Relaxed structures: Fm-3m Au(100) on P213 RhSi(100)

5 cells of Au(100) on 2 of RhSi(100), with [031] along [011]; the film is strained by +1.8% and +1.8% in the plane and −3.2% along its normal. The learned potential PET-MAD placed the film on the substrate, for up to three pairs of terminations. DFT then relaxed up to 6 Å on each side of the interface, with the rest of the substrate held and the rest of the film rigid, and the same atoms of each slab alone.

The interface (Au30Rh20Si20), relaxed in r2SCAN+rVV10:
70
Lattice="4.6776 4.6776 0 -4.6776 4.6776 0 0 0 35.84" pbc="T T F"
Si -0.51 1.924 6.897
Rh 1.879 2.722 6.916
Si -0.51 6.602 6.897
Rh 1.879 7.4 6.916
Si -2.75 5.088 7.563
Si 1.928 5.088 7.563
Rh -0.437 4.27 7.696
Rh 4.241 4.27 7.696
Si -1.905 2.77 9.112
Si -1.905 7.448 9.112
Rh 0.424 1.891 9.167
Rh 0.424 6.569 9.167
Si -4.247 4.249 9.97
Si 0.431 4.249 9.97
Rh -1.906 5.128 10.005
Rh 2.772 5.128 10.005
Rh -2.784 2.797 11.438
Rh 1.894 2.797 11.438
Si -0.439 1.909 11.453
Si -0.439 6.587 11.453
Rh -0.453 4.224 12.325
Si -2.771 5.105 12.309
Si 1.901 5.111 12.297
Rh -0.451 8.9 12.328
Rh 0.462 1.877 13.746
Si -1.918 2.789 13.791
Rh 0.446 6.559 13.759
Si -1.896 7.442 13.797
Si 0.447 4.245 14.62
Rh 2.772 5.153 14.633
Rh -1.885 5.135 14.662
Si 0.419 8.931 14.662
Si -0.413 1.941 16.11
Rh 1.901 2.749 16.073
Rh 1.841 7.49 16.083
Si -0.441 6.625 16.282
Rh -0.419 4.22 16.869
Rh 4.158 4.352 16.908
Si 1.804 5.153 16.864
Si -2.785 5.096 16.98
Au 2.558 6.656 18.747
Au 1.609 3.757 18.867
Au -0.269 7.288 18.928
Au 0.596 1.117 18.981
Au -1.473 4.736 19.255
Au 3.405 4.733 20.852
Au 0.648 5.572 20.949
Au -0.373 2.841 20.979
Au -3.289 3.665 21.017
Au -2.268 6.702 21.034
Au -1.345 4.712 22.931
Au 0.546 0.944 22.953
Au 1.486 3.803 22.993
Au 2.462 6.566 22.959
Au -0.397 7.484 22.981
Au -0.386 2.831 24.943
Au -3.193 3.767 24.943
Au 3.356 4.702 24.943
Au 0.55 5.638 24.943
Au -2.257 6.573 24.943
Au 0.547 0.954 26.951
Au 1.482 3.761 26.951
Au -1.324 4.696 26.951
Au 2.418 6.567 26.951
Au -0.389 7.503 26.951
Au -0.387 2.825 28.918
Au -3.194 3.761 28.918
Au 3.355 4.697 28.918
Au 0.548 5.632 28.918
Au -2.258 6.568 28.918

The strained slab of Fm-3m Au(100) alone (Au30), relaxed in r2SCAN+rVV10:
30
Lattice="4.6776 4.6776 0 -4.6776 4.6776 0 0 0 23.04" pbc="T T F"
Au 0.562 0.977 6.583
Au 1.496 3.782 6.583
Au -1.311 4.718 6.583
Au 2.431 6.589 6.583
Au -0.375 7.525 6.583
Au -0.376 2.848 8.538
Au -3.183 3.783 8.538
Au 3.366 4.718 8.537
Au 0.559 5.653 8.538
Au -2.246 6.59 8.539
Au 0.558 0.978 10.532
Au 1.495 3.784 10.532
Au -1.312 4.719 10.533
Au 2.43 6.59 10.531
Au -0.376 7.526 10.532
Au -0.377 2.849 12.518
Au -3.184 3.784 12.518
Au 3.365 4.72 12.518
Au 0.558 5.656 12.518
Au -2.248 6.591 12.518
Au 0.555 0.972 14.526
Au 1.491 3.778 14.526
Au -1.316 4.714 14.526
Au 2.426 6.585 14.526
Au -0.38 7.52 14.526
Au -0.378 2.843 16.493
Au -3.185 3.779 16.493
Au 3.364 4.714 16.493
Au 0.557 5.65 16.493
Au -2.249 6.585 16.493
